Relaxed crystal structures

HfTi5C4 (C2/m), relaxed in PBEsol:
{"group": "C2/m", "cell": {"a": 13.378, "b": 3.11, "c": 6.156, "beta": 104.75}, "sites": [["Hf", "2a", 0, 0, 0], ["Ti", "2c", 0, 0, 0.5], ["Ti", "4i", 0.3342, 0, 0.1448], ["Ti", "4i", 0.3346, 0, 0.6763], ["C", "4i", 0.1739, 0, 0.0987], ["C", "4i", 0.4973, 0, 0.7346]]}
